Relaxed point defects in Ba5Nb2O10 (Cmc21)

Each is one defect in a periodic cell, named by the atoms that it adds and removes. Nearby atoms may have rearranged, and its site needn't be the most stable one. Unless it was free, the lattice is the bulk crystal's, which may come from another functional.

One interstitial P atom (Ba30Nb12O60P, charge +5), loosely relaxed in HSE06:
103
Lattice="-9.0668 -5.3011 0 9.0668 -5.3011 0 0 0 18.1957" pbc="T T T"
Ba 0.062 -0.113 0.036
Ba -3.217 -5.454 0.168
O 5.843 -5.339 0.161
O -6.254 -5.276 0.297
O -0.325 -5.179 0.341
O 4.619 -2.734 0.251
O -1.39 -2.528 0.277
O 1.754 -7.851 0.415
O -1.57 -8.298 0.543
O -4.519 -3.037 0.501
Ba 2.912 -1.932 2.025
Ba 0.054 -7.048 2.051
Ba 5.733 -6.831 2.128
O 3.715 -5.051 2.394
O -3.936 -5.873 2.546
O 0.523 -0.655 2.484
Ba -0.08 -3.249 2.69
Ba -3.257 -8.692 2.786
Ba -5.998 -3.981 2.827
O 0.093 -5.38 4.293
O 1.442 -7.9 4.39
O -1.426 -7.819 4.419
O 4.577 -7.892 4.592
O -1.683 -2.774 4.554
O 1.548 -2.591 4.643
O 6.179 -5.466 4.727
Ba 3.075 -5.331 4.739
Ba 0.004 -10.59 4.815
Ba -3.14 -5.389 4.86
O 4.418 -2.694 4.862
O -6.021 -5.408 5.05
Nb 0.045 -6.999 5.325
Nb -3.016 -1.877 5.535
Nb 2.934 -1.907 5.674
Ba -0.059 -3.61 6.684
Ba -2.843 -8.707 6.788
Ba 2.919 -8.681 6.822
O -0.006 -8.47 6.784
O 1.343 -6.185 6.766
O -1.295 -6.146 6.782
O 4.697 -6.49 7.064
O -2.883 -3.252 7.116
O -1.534 -1.097 7.082
O 2.707 -3.22 7.157
O -7.374 -6.198 7.302
O -4.549 -6.589 7.365
Nb -0.029 -6.8 8.291
Nb 6.116 -6.863 8.431
Nb -6.005 -6.788 8.562
Ba -0.048 -10.103 8.697
Ba 3.052 -5.258 8.669
O 5.842 -5.081 8.925
Ba -2.968 -5.189 8.996
O 1.452 -7.706 9.12
O -1.446 -7.659 9.2
O 0.005 -5.128 9.192
O -5.679 -5.217 9.5
O -3.86 -2.614 9.712
O 3.384 -2.824 9.88
O -1.331 -1.627 10.128
O 1.087 -1.227 10.551
Ba 2.919 -8.112 11.173
Ba 1.22 -3.888 11.222
P -0.31 -1.047 11.164
Ba 5.495 -4.356 11.318
O -0.626 -10.173 11.41
O 3.187 -5.604 11.405
O -3.005 -5.605 11.639
Ba -0.844 -6.962 11.849
Ba -5.461 -6.471 11.989
Ba -2.64 -3.096 12.048
O -0.393 -1.856 12.458
O -0.598 -4.611 13.274
O -4.203 -8.056 13.584
O 1.738 -7.923 13.697
O 1.895 -3.24 13.691
O -4.5 -3.009 13.75
O 6.12 -5.319 13.764
O -1.41 -8.055 14.019
O -6.315 -5.321 14.022
Ba 3.272 -5.546 14.111
Ba 0.021 -10.42 14.203
Ba -2.996 -5.497 14.469
Nb 0.347 -3.642 14.619
Nb 6.091 -3.665 14.682
Nb -6.044 -3.582 14.715
O 0.132 -2.078 15.753
O 1.144 -4.78 15.892
O 4.685 -4.275 16.045
O -1.429 -4.1 16.009
O 1.586 -9.416 16.22
O -2.914 -7.369 16.235
O 3.269 -7.37 16.179
Ba -5.97 -7.104 16.17
O -4.778 -4.51 16.225
O 7.382 -4.452 16.214
Ba 0.006 -7.28 16.27
Ba 6.003 -7.07 16.262
Nb -0.225 -3.615 17.506
Nb -6.023 -3.587 17.643
Nb 6.085 -3.609 17.605
Ba 3.035 -5.257 18.124
O 1.438 -2.931 18.155

One interstitial P atom (Ba30Nb12O60P, charge +4, atomic moments summing to 0.8 μB), loosely relaxed in HSE06:
103
Lattice="-9.0668 -5.3011 0 9.0668 -5.3011 0 0 0 18.1957" pbc="T T T"
Ba 0.076 -0.081 0.117
O 1.589 -8.198 0.302
O -1.85 -8.52 0.567
O -4.723 -3.499 0.601
O -1.001 -2.606 0.783
O 3.914 -3.502 1.125
O 1.483 -4.108 1.301
Ba 5.816 -7.192 1.955
Ba -0.309 -6.55 2.044
P 2.842 -4.141 2.037
Ba -5.469 -6.312 2.056
O -2.822 -6 2.329
O 3.224 -5.583 2.382
O -8.097 -5.465 2.628
Ba 2.568 -8.595 2.908
Ba -2.972 -8.714 2.961
Ba 0.201 -2.583 3.085
O 2.717 -3.284 3.308
O 6.529 -5.625 4.232
O -0.996 -7.928 4.433
O -4.173 -2.644 4.401
O -5.722 -5.383 4.503
O 0.221 -5.317 4.488
Ba -2.791 -5.092 4.807
O -4.253 -7.894 4.98
O 1.759 -7.696 5.045
O -1.391 -2.793 4.995
Ba 0.082 -10.327 5.148
Ba 3.041 -5.207 5.223
Nb -2.899 -1.715 5.471
Nb 0.092 -6.862 5.567
Nb -5.597 -6.806 5.707
O 1.711 -1.289 6.608
O 4.785 -6.259 6.773
O -1.316 -6.241 6.85
O 7.382 -6.097 7.02
Ba 3.166 -8.627 7.1
O 0.083 -8.485 7.146
O -4.652 -5.969 7.065
O -2.997 -3.206 7.131
O 3.262 -3.191 7.137
Ba -2.888 -8.755 7.177
O 1.312 -6.032 7.168
Ba -0.112 -3.482 7.25
Nb 6.064 -6.948 8.434
Nb 0.037 -6.981 8.523
Nb 2.902 -1.74 8.513
O -6.405 -5.232 9.092
Ba -2.968 -5.236 9.107
Ba -0.07 -10.473 9.189
Ba 3.028 -5.249 9.201
O 5.842 -5.202 9.263
O -1.52 -7.72 9.384
O 4.523 -7.629 9.366
O -0.258 -5.267 9.363
O 1.452 -2.455 9.424
O -1.596 -2.299 9.515
O -4.714 -7.521 9.596
O 1.393 -7.625 9.658
Ba -5.858 -3.717 11.114
Ba 6.078 -3.629 11.18
Ba -0.035 -3.711 11.296
O -3.262 -4.475 11.514
O -0.56 -9.874 11.597
O 2.585 -4.531 11.579
Ba 2.878 -1.985 11.892
Ba -2.992 -1.872 11.88
Ba -0.067 -7.304 11.958
O -6.269 -5.146 13.471
O 5.822 -5.08 13.643
O 4.368 -7.986 13.675
O 1.611 -7.787 13.745
O -4.442 -7.733 13.655
O -0.263 -5.106 13.679
O 1.276 -2.59 13.782
O -1.451 -2.5 13.804
Ba 2.871 -5.379 13.885
Ba -3.071 -5.216 13.882
O -1.66 -7.955 13.979
Ba 8.929 -5.345 13.985
Nb -6.129 -3.611 14.562
Nb 5.824 -3.467 14.615
Nb -0.072 -3.533 14.744
Ba 5.92 -7.139 15.814
O 1.525 -9.554 15.938
O -4.833 -4.546 15.941
Ba 2.866 -1.77 15.856
Ba 0 -7.253 15.964
O 1.233 -4.493 15.983
O 4.534 -4.307 16.018
O 3.181 -7.528 16.191
O 7.308 -4.55 16.181
O -1.569 -3.997 16.156
O -3.194 -7.533 16.383
O 0.192 -2.075 16.38
Nb 6.093 -3.951 17.462
Nb -6.12 -3.789 17.516
Nb -0.147 -3.691 17.625
Ba 2.874 -5.585 17.66
Ba -3.009 -5.435 17.89
O -6.381 -5.619 18.019
O -0.326 -5.557 17.98
O 5.594 -5.617 18.193

One interstitial P atom (Ba30Nb12O60P, charge +3), relaxed in HSE06:
103
Lattice="-9.0668 -5.3011 0 9.0668 -5.3011 0 0 0 18.1957" pbc="T T T"
O -1.541 -8.182 0.02
O -1.654 -2.774 0.024
Ba 2.911 -5.23 0.125
O 5.93 -5.217 0.216
O 0.109 -5.116 0.259
O 1.294 -2.57 0.294
O -4.392 -7.884 0.465
O 1.569 -7.941 0.63
O -6.871 -5.569 0.593
O -4.85 -3.691 0.851
P 1.64 -1.5 1.462
Ba -0.642 -6.999 2.036
O 0.244 -1.066 2.05
Ba -3.068 -2.13 2.075
Ba -4.749 -5.986 2.361
O -2.34 -5.156 2.427
O 3.768 -5.773 2.536
Ba 5.591 -4.01 2.785
Ba 0.072 -3.759 2.977
Ba 2.698 -8.071 3.068
O 0.709 -6.047 4.161
O 6.482 -5.775 4.328
O -1.375 -7.977 4.5
O -6.049 -5.517 4.461
O -4.279 -2.843 4.605
O 4.505 -2.648 4.612
O -1.475 -3.011 4.851
O 1.612 -2.83 4.859
Ba 0.068 -0.213 4.938
O 1.352 -8.609 5.087
Ba -2.901 -5.295 5.17
Ba 3.059 -5.203 5.185
Nb 0.081 -7.272 5.514
Nb -6.02 -7.068 5.51
Nb -2.903 -1.895 5.535
O 4.885 -6.252 6.823
O -1.117 -6.187 6.79
O 1.495 -6.506 6.931
O -4.633 -6.344 6.945
Ba -2.98 -8.786 7.012
O -7.288 -6.27 6.955
O -1.533 -1.161 6.972
Ba -5.957 -3.56 7.077
Ba 0.081 -3.425 7.126
O 3.113 -3.329 7.147
O -0.264 -8.606 7.227
O -3.065 -3.343 7.19
Nb 0.069 -7.008 8.448
Nb -5.955 -7.052 8.45
Nb 6.108 -7.03 8.466
Ba -8.991 -5.29 9.052
Ba 3.069 -5.29 9.112
O 0.197 -5.208 9.127
O 6.17 -5.226 9.126
O -5.912 -5.284 9.247
Ba -3.013 -5.263 9.161
O -4.551 -7.767 9.516
O 1.445 -7.783 9.486
O 4.577 -7.557 9.481
O 1.597 -2.327 9.458
O -1.429 -7.407 9.581
O -1.611 -2.445 9.59
Ba 0.172 -3.712 11.111
Ba 6.285 -3.704 11.095
Ba -5.962 -3.737 11.161
O -0.206 -9.824 11.53
O -3.529 -4.566 11.579
O 2.674 -4.627 11.562
Ba 3.113 -1.987 11.834
Ba 0.161 -7.273 11.913
Ba -3.08 -1.998 11.897
O -0.128 -5.097 13.53
O 5.799 -5.085 13.522
O -1.785 -7.84 13.58
O 1.264 -2.52 13.564
O -6.266 -5.08 13.675
O -1.551 -2.591 13.801
O -4.626 -7.858 13.863
Ba -3.07 -5.302 13.923
Ba 9.008 -5.302 13.897
O 4.355 -7.923 13.967
Ba 2.968 -5.294 13.966
O 1.553 -7.803 14.106
Nb -0.032 -3.486 14.513
Nb 5.963 -3.486 14.549
Nb -6.1 -3.6 14.788
Ba 5.979 -6.907 15.937
O 7.203 -4.389 15.872
Ba -0.165 -7.062 16.035
O -1.36 -4.393 16.028
O 1.272 -4.221 15.976
Ba 2.908 -1.821 15.99
O -3.053 -7.289 16.095
O 4.554 -4.224 16.125
O -0.047 -1.973 16.062
O -4.979 -4.541 16.234
O 1.524 -9.479 16.305
O 3.247 -7.351 16.671
Nb -0.16 -3.552 17.407
Nb 5.849 -3.511 17.514
Nb 2.795 -8.844 17.76
Ba -2.988 -5.262 17.841
Ba 8.687 -5.279 17.857

One interstitial P atom (Ba30Nb12O60P, charge +2, atomic moments summing to 0.5 μB), relaxed in HSE06:
103
Lattice="-9.0668 -5.3011 0 9.0668 -5.3011 0 0 0 18.1957" pbc="T T T"
Ba -3.091 -5.402 0.006
O 5.853 -5.386 0.048
Ba 0.005 -0.064 0.046
O -6.234 -5.376 0.097
O 4.615 -2.809 0.244
O 1.59 -8.109 0.344
O -0.37 -5.343 0.264
O -4.56 -3.096 0.393
O -1.594 -8.42 0.492
O 1.488 -3.188 0.544
O -1.363 -2.685 0.489
Ba 0.039 -7.006 2.04
Ba 5.792 -6.909 2.043
Ba -6.114 -6.887 2.102
O 3.239 -6.139 2.394
O -3.576 -5.997 2.5
O 0.534 -0.584 2.474
Ba 2.992 -8.797 2.814
Ba -3.22 -8.556 2.758
Ba -0.06 -3.239 2.819
O 0.14 -5.448 4.343
O 6.161 -5.481 4.36
O -1.496 -7.851 4.514
O 1.3 -8.054 4.604
O -1.838 -2.904 4.574
O 4.487 -7.887 4.686
Ba 0.02 -10.484 4.789
O -5.985 -5.511 4.761
Ba 2.985 -5.412 4.799
O 4.198 -2.907 4.83
O 1.366 -2.543 4.839
Ba -3.19 -5.269 4.886
Nb -0.07 -6.975 5.446
Nb 6.018 -7.024 5.461
Nb 2.865 -1.847 5.68
Ba -3.012 -8.835 6.787
O -1.276 -6.07 6.823
O -1.605 -1.066 6.763
Ba 2.997 -8.678 6.93
O 1.39 -6.346 6.873
O 4.774 -6.085 6.874
Ba -0.163 -3.539 6.87
O -0.193 -8.464 7.014
O -3.238 -3.189 7.112
O -4.524 -6.585 7.16
O -7.21 -5.989 7.167
O 2.588 -3.103 7.378
Nb 0.079 -6.933 8.401
Nb 5.994 -6.92 8.413
Nb -5.837 -6.801 8.534
Ba -0.171 -10.475 8.562
O 6.253 -5.102 9.031
O 0.126 -5.155 9.134
Ba 2.958 -5.175 9.117
Ba -2.805 -5.084 9.05
O -5.519 -5.09 9.225
O -1.593 -2.426 9.27
O 1.434 -7.755 9.415
O -1.424 -7.476 9.461
O 4.599 -7.32 9.602
O 4.132 -2.652 9.74
O 1.402 -1.49 10.137
Ba -2.767 -8.883 11.032
P -8.076 -5.711 11.249
Ba -5.644 -3.623 11.243
Ba -0.09 -3.615 11.223
O 8.505 -5.6 11.358
O -2.877 -4.37 11.521
O 2.18 -4.889 11.61
Ba 0.304 -6.944 11.916
Ba -2.861 -1.796 11.966
Ba 3.165 -2.385 12.204
O 5.51 -4.884 13.301
O -1.432 -8.319 13.515
O -5.989 -5.145 13.578
O 1.724 -7.893 13.711
O -0.211 -5.127 13.699
O -4.531 -2.651 13.796
O -4.134 -7.486 13.904
O -1.247 -2.417 13.863
Ba -2.978 -5.186 14.011
O 1.569 -2.785 14.058
Ba 2.979 -5.44 14.159
Ba 0.1 -0.081 14.293
Nb -2.973 -8.851 14.532
Nb -5.976 -3.598 14.631
Nb -0.012 -3.572 14.769
O 7.263 -4.554 15.925
O 4.643 -4.159 15.948
O 1.643 -9.531 16.021
Ba 0.034 -7.119 16.134
O -4.747 -4.442 16.065
O -1.453 -4.119 16.137
O -2.666 -7.392 16.202
O 3.143 -7.345 16.22
O 1.171 -4.577 16.191
Ba -3.032 -1.884 16.195
Ba 3.106 -1.826 16.152
O 0.2 -2.048 16.355
Nb 6.044 -3.615 17.494
Nb -6.064 -3.612 17.556
Nb -0.029 -3.606 17.68
Ba 3.043 -5.348 18.152

One interstitial P atom (Ba30Nb12O60P, charge +1), loosely relaxed in HSE06:
103
Lattice="-9.0668 -5.3011 0 9.0668 -5.3011 0 0 0 18.1957" pbc="T T T"
Ba -3.095 -5.402 0.002
O 5.83 -5.4 0.041
Ba 0.011 -0.076 0.038
O -6.255 -5.37 0.098
O 4.618 -2.805 0.25
O 1.591 -8.084 0.34
O -0.407 -5.329 0.301
O -4.57 -3.101 0.405
O -1.594 -8.456 0.506
O -1.353 -2.658 0.489
O 1.488 -3.193 0.563
Ba -0.018 -7.017 2.043
Ba 5.802 -6.912 2.046
Ba -6.105 -6.87 2.116
O 3.259 -6.103 2.409
O -3.527 -6.013 2.494
O 0.538 -0.58 2.484
Ba 2.967 -8.756 2.811
Ba -3.238 -8.571 2.781
Ba -0.043 -3.224 2.845
O 0.104 -5.461 4.321
O 6.182 -5.486 4.341
O -1.506 -7.864 4.532
O 1.292 -8.049 4.608
O -1.816 -2.886 4.596
O 4.511 -7.899 4.652
O -5.972 -5.515 4.664
Ba 0.021 -10.489 4.823
Ba 2.965 -5.353 4.813
Ba -3.178 -5.247 4.887
O 4.225 -2.9 4.853
O 1.431 -2.597 4.853
Nb -0.08 -6.975 5.449
Nb 6.008 -7.008 5.458
Nb 2.902 -1.782 5.694
Ba -3.042 -8.771 6.843
O -1.291 -6.062 6.833
O 4.753 -6.086 6.843
O -1.624 -1.059 6.782
Ba 3.001 -8.678 6.942
O 1.377 -6.307 6.857
Ba -0.154 -3.5 6.89
O -0.188 -8.441 7.018
O -4.618 -6.564 7.12
O -7.265 -5.96 7.079
O -3.254 -3.193 7.097
O 2.559 -3.092 7.437
Nb 0.078 -6.895 8.399
Nb 5.998 -6.932 8.4
Ba -0.163 -10.423 8.625
Nb -5.955 -6.818 8.602
O 6.199 -5.108 9.026
Ba 2.98 -5.179 9.12
Ba -2.858 -5.121 9.065
O 0.113 -5.132 9.146
O -5.563 -5.058 9.153
O -1.617 -2.457 9.267
O 1.469 -7.681 9.392
O -1.392 -7.5 9.48
O 4.584 -7.352 9.568
O 4.233 -2.559 9.722
O 1.453 -1.511 9.979
Ba -2.734 -8.931 11.063
Ba -5.739 -3.627 11.201
Ba -0.045 -3.528 11.228
P -8.113 -5.784 11.27
O -0.664 -0.401 11.278
O -2.855 -4.415 11.531
O 2.216 -4.889 11.605
Ba 0.296 -6.903 11.896
Ba -2.883 -1.85 11.93
Ba 3.137 -2.33 12.179
O 5.577 -4.939 13.348
O -1.406 -8.309 13.547
O -5.991 -5.152 13.59
O 1.753 -7.876 13.686
O -0.195 -5.16 13.74
O -4.502 -2.673 13.821
O -1.199 -2.443 13.843
O -4.124 -7.519 13.888
Ba -2.974 -5.196 14
Ba 2.997 -5.424 14.149
O 1.65 -2.894 14.123
Ba 0.112 -0.097 14.23
Nb -2.953 -8.863 14.545
Nb -5.973 -3.594 14.626
Nb 0.012 -3.589 14.786
O 7.276 -4.563 15.944
O 1.634 -9.514 16.011
O 4.649 -4.158 15.957
Ba -5.941 -7.123 16.143
Ba 0.039 -7.132 16.101
O -4.754 -4.454 16.077
O -1.455 -4.113 16.148
O -2.665 -7.398 16.216
O 3.155 -7.347 16.22
O 1.155 -4.622 16.242
Ba -3.022 -1.878 16.172
O 0.227 -2.065 16.353
Nb 6.041 -3.626 17.506
Nb -6.068 -3.608 17.554
Nb -0.027 -3.613 17.695
Ba 3.04 -5.353 18.162

One interstitial P atom (Ba30Nb12O60P, atomic moments summing to 0.5 μB), loosely relaxed in HSE06:
103
Lattice="-9.0668 -5.3011 0 9.0668 -5.3011 0 0 0 18.1957" pbc="T T T"
Ba 3.066 -5.44 0.04
O 5.864 -5.45 0.056
O -1.378 -2.734 0.236
O -4.651 -3.071 0.27
O 4.523 -2.938 0.399
O -1.656 -8.498 0.516
O 1.572 -8.062 0.489
O 1.448 -3.295 0.483
Ba -6.293 -6.913 2.02
Ba -0.338 -6.892 1.975
Ba -3.118 -1.887 2.015
P -3.479 -5.72 2.41
O -2.185 -4.764 2.424
O 0.351 -0.767 2.439
O 3.675 -5.958 2.506
Ba 5.822 -3.726 2.832
Ba 3.012 -8.684 2.855
Ba -0.038 -3.364 2.889
O 0.346 -5.676 4.317
O 6.436 -5.663 4.393
O -1.27 -8.06 4.461
O -5.891 -5.617 4.477
O -4.267 -2.784 4.667
O 1.752 -2.84 4.674
O 1.53 -8.242 4.838
Ba -8.96 -5.327 4.904
Ba 3.06 -5.341 4.944
O 4.531 -2.954 4.873
O -1.454 -2.917 4.976
Ba -2.978 -5.197 5.273
Nb 0.072 -7.152 5.454
Nb -2.901 -1.798 5.561
Nb 3.114 -1.844 5.556
O -1.206 -6.271 6.805
O 1.445 -6.383 6.948
O -7.286 -6.308 6.897
O 4.841 -6.246 6.857
Ba -2.94 -8.805 7.035
Ba 3.072 -8.752 7.034
O -4.589 -6.382 7.006
O -1.573 -1.061 7.037
O -0.064 -8.613 7.12
Ba 0.153 -3.437 7.062
O -3.076 -3.317 7.242
O 3.006 -3.309 7.246
Nb 0.067 -7.011 8.406
Nb -5.978 -7.004 8.495
Nb 6.114 -7.014 8.494
Ba 0.056 -10.547 9.073
Ba -2.972 -5.28 9.141
Ba 3.085 -5.282 9.092
O -5.972 -5.186 9.149
O 0.046 -5.23 9.163
O 6.07 -5.208 9.189
O -1.47 -7.574 9.409
O 1.435 -7.745 9.491
O 4.571 -7.539 9.495
O 1.566 -2.215 9.527
O -4.59 -7.678 9.594
O -1.582 -2.398 9.597
Ba -5.905 -3.684 11.145
Ba 0.193 -3.685 11.154
Ba 6.23 -3.686 11.156
O -0.351 -9.83 11.515
O -3.417 -4.58 11.53
O 2.68 -4.588 11.524
Ba 0.049 -7.254 11.866
Ba 3.101 -1.978 11.932
Ba -2.991 -1.948 11.911
O 5.801 -5.056 13.507
O -6.319 -5.049 13.488
O -0.264 -5.047 13.474
O -1.678 -7.905 13.718
O 4.384 -7.917 13.731
O 1.394 -2.651 13.714
O 1.609 -7.711 13.757
O -1.366 -2.352 13.761
O -4.446 -7.715 13.879
Ba -3.082 -5.327 13.911
Ba 2.963 -5.31 13.987
Ba 9.033 -5.299 13.958
Nb 2.95 -8.825 14.6
Nb -0.077 -3.517 14.587
Nb 5.993 -3.546 14.634
O -4.889 -4.474 15.928
O 1.169 -4.487 15.948
O -1.526 -4.116 15.918
O 1.49 -9.427 16.001
Ba -0.045 -7.109 15.962
Ba 5.966 -7.052 16.016
O 7.25 -4.451 15.971
O 4.575 -4.235 16.028
Ba 2.953 -1.859 16.031
O 3.061 -7.343 16.211
O 0.199 -2.069 16.218
O -2.921 -7.375 16.272
Nb 2.837 -8.891 17.546
Nb -0.003 -3.645 17.524
Nb 5.941 -3.636 17.583
Ba -3.101 -5.192 17.722
O -0.357 -5.442 18.101
O -6.367 -5.393 18.182
Ba -0.125 -0.11 18.166

One interstitial P atom (Ba30Nb12O60P, charge -1), relaxed in HSE06:
103
Lattice="-9.0668 -5.3011 0 9.0668 -5.3011 0 0 0 18.1957" pbc="T T T"
O 5.87 -5.5 0.023
Ba 3.057 -5.462 0.051
O -4.676 -3.044 0.245
O -1.37 -2.727 0.208
O 4.487 -3.039 0.351
O -1.661 -8.554 0.507
O 1.544 -8.073 0.463
O 1.458 -3.273 0.462
Ba -6.199 -6.905 2.017
Ba -0.465 -6.833 1.963
Ba -3.118 -1.941 2.019
P -3.475 -5.749 2.383
O 0.379 -0.776 2.442
O 3.674 -5.965 2.499
O -2.141 -4.705 2.48
Ba 5.805 -3.692 2.83
Ba 2.994 -8.712 2.85
Ba -0.014 -3.364 2.893
O 0.352 -5.692 4.312
O 6.407 -5.64 4.408
O -1.267 -8.083 4.476
O -6.037 -5.614 4.537
O -4.285 -2.765 4.688
O 1.707 -2.879 4.766
O 1.535 -8.241 4.856
Ba 3.064 -5.355 4.933
Ba -8.957 -5.338 4.901
O 4.484 -2.95 4.88
O -1.447 -2.864 4.982
Ba -2.969 -5.184 5.176
Nb 0.069 -7.159 5.455
Nb -2.909 -1.781 5.572
Nb 3.082 -1.849 5.592
O -1.206 -6.278 6.806
O 4.833 -6.224 6.881
Ba -2.945 -8.8 7.023
Ba 3.081 -8.773 7.019
O -4.614 -6.377 7.014
O 1.447 -6.381 6.958
O 1.744 -1.023 6.965
O -0.057 -8.616 7.135
Ba 0.134 -3.434 7.063
O -1.585 -1.031 7.057
O -3.076 -3.29 7.257
O 3 -3.309 7.301
Nb 0.069 -7.007 8.404
Nb -5.987 -6.995 8.524
Nb 6.112 -7 8.503
Ba 0.054 -10.54 9.078
Ba -2.976 -5.276 9.126
Ba 3.085 -5.289 9.098
O -5.957 -5.166 9.161
O 0.039 -5.223 9.168
O 6.062 -5.194 9.211
O -1.47 -7.565 9.411
O 1.434 -7.733 9.504
O 4.578 -7.528 9.521
O -4.583 -7.652 9.62
O -1.578 -2.379 9.61
O 1.577 -2.178 9.602
Ba -5.904 -3.676 11.151
Ba 0.192 -3.683 11.158
Ba 6.234 -3.665 11.154
O -0.341 -9.813 11.521
O -3.401 -4.588 11.537
O 2.679 -4.594 11.528
Ba 0.052 -7.246 11.861
Ba 3.115 -1.971 11.946
Ba -2.991 -1.945 11.911
O -0.243 -5.05 13.462
O -6.314 -5.047 13.472
O 5.813 -5.045 13.47
O -1.66 -7.9 13.725
O 4.405 -7.924 13.734
O 1.629 -7.711 13.726
O 1.42 -2.646 13.708
O -1.334 -2.349 13.716
O -4.426 -7.705 13.877
Ba -3.072 -5.326 13.921
Ba 2.97 -5.319 13.983
Ba 9.045 -5.302 13.955
Nb 2.957 -8.828 14.594
Nb 6.001 -3.554 14.626
Nb -0.06 -3.514 14.57
Ba -0.038 -7.11 15.948
O -4.899 -4.485 15.913
O 1.194 -4.478 15.923
O -1.5 -4.1 15.883
O 1.479 -9.42 15.975
Ba 5.974 -7.066 16.016
O 7.256 -4.478 15.95
O 4.586 -4.273 15.983
Ba 2.974 -1.889 16.045
O 3.05 -7.343 16.189
O 0.22 -2.061 16.196
O -2.921 -7.402 16.275
Nb 2.818 -8.893 17.534
Nb 0.013 -3.636 17.506
Nb 5.948 -3.681 17.57
Ba -3.098 -5.18 17.74
O -0.323 -5.442 18.053
O -6.383 -5.395 18.161
Ba -0.112 -0.13 18.189

One interstitial P atom (Ba30Nb12O60P, charge -3), loosely relaxed in HSE06:
103
Lattice="-9.0668 -5.3011 0 9.0668 -5.3011 0 0 0 18.1957" pbc="T T T"
O -6.046 -5.517 0.041
Ba -3.069 -5.414 0.006
O 1.398 -2.912 0.227
O -1.477 -8.431 0.33
O -1.499 -3.012 0.284
O 4.681 -2.961 0.373
O 1.611 -8.391 0.585
O -4.572 -3.158 0.562
Ba 6.269 -6.906 1.999
Ba -0.235 -6.975 2.095
O 4.05 -5.768 2.232
Ba 2.83 -1.654 2.249
O -2.79 -6.152 2.418
O -0.005 -0.859 2.39
P 2.471 -5.232 2.543
Ba 0.058 -3.451 2.911
Ba 5.783 -3.448 2.913
Ba 3.057 -8.406 2.985
O 6.315 -5.517 4.499
O -5.953 -5.386 4.502
O -2 -2.96 4.474
O 1.122 -8.143 4.601
O -0.118 -5.469 4.631
O -1.631 -7.905 4.818
O 4.314 -2.749 4.775
Ba -3.108 -5.417 4.883
Ba -9.026 -5.307 4.894
O 1.331 -2.42 4.857
O 4.334 -7.613 4.976
Ba 3.058 -5.174 5.387
Nb -3 -1.757 5.547
Nb -0.103 -7.077 5.59
Nb -6.119 -7.001 5.76
O -1.531 -1.253 6.884
Ba 3.001 -8.822 7.037
O 1.395 -6.488 6.956
O -4.518 -6.275 7.004
O -7.353 -5.854 7.047
Ba -0.065 -3.518 7.035
Ba -3.019 -8.689 7.093
O -1.285 -6.108 7.079
O 4.956 -5.941 7.079
O -0.261 -8.534 7.231
O 2.726 -3.345 7.169
O -3.251 -3.213 7.171
Nb -6.021 -6.943 8.337
Nb 0.019 -6.966 8.517
Nb 6.064 -6.964 8.483
Ba 0.094 -10.544 9.115
Ba -3.074 -5.212 9.096
Ba 3.042 -5.134 9.142
O 0.33 -5.195 9.203
O 6.476 -5.249 9.27
O -4.583 -7.907 9.401
O -5.797 -5.222 9.377
O 1.4 -7.832 9.499
O -1.659 -2.605 9.474
O 1.502 -2.171 9.531
O 4.567 -7.371 9.583
O -1.446 -7.335 9.689
Ba -2.843 -8.928 11.122
Ba 0.163 -3.609 11.11
Ba -5.903 -3.632 11.194
O -0.201 -9.801 11.594
O -3.407 -4.491 11.586
O 2.75 -4.544 11.563
Ba 3.131 -1.899 11.705
Ba 0.139 -7.246 11.928
Ba -2.981 -1.943 11.886
O -0.118 -5.032 13.429
O 5.903 -5.017 13.43
O -6.162 -5.024 13.558
O -1.675 -7.785 13.668
O 1.401 -2.533 13.668
O -1.372 -2.442 13.714
O 4.398 -7.804 13.82
O -4.427 -7.721 13.763
O 1.628 -7.735 13.932
Ba 3.027 -5.294 13.931
Ba -3.034 -5.328 13.956
Ba 0.034 -0.024 13.967
Nb 0.006 -3.506 14.548
Nb -3.047 -8.805 14.559
Nb 3.027 -8.828 14.71
O 1.316 -4.367 15.902
O -1.387 -4.278 15.902
O 7.379 -4.33 15.862
O 4.653 -4.208 15.936
Ba -0.055 -7.174 16.035
O -4.708 -4.375 16.014
Ba -2.966 -1.927 16.013
Ba 3.003 -1.803 16.014
O 1.651 -9.597 16.079
O -0.004 -2.045 16.145
O -2.916 -7.335 16.227
O 3.093 -7.399 16.384
Nb -0.037 -3.671 17.489
Nb 6.087 -3.633 17.511
Nb -6.043 -3.67 17.686
Ba 3.085 -5.253 17.914
O 6.084 -5.479 18.046
Ba 0.047 -0.134 18.12
O -0.105 -5.466 18.151
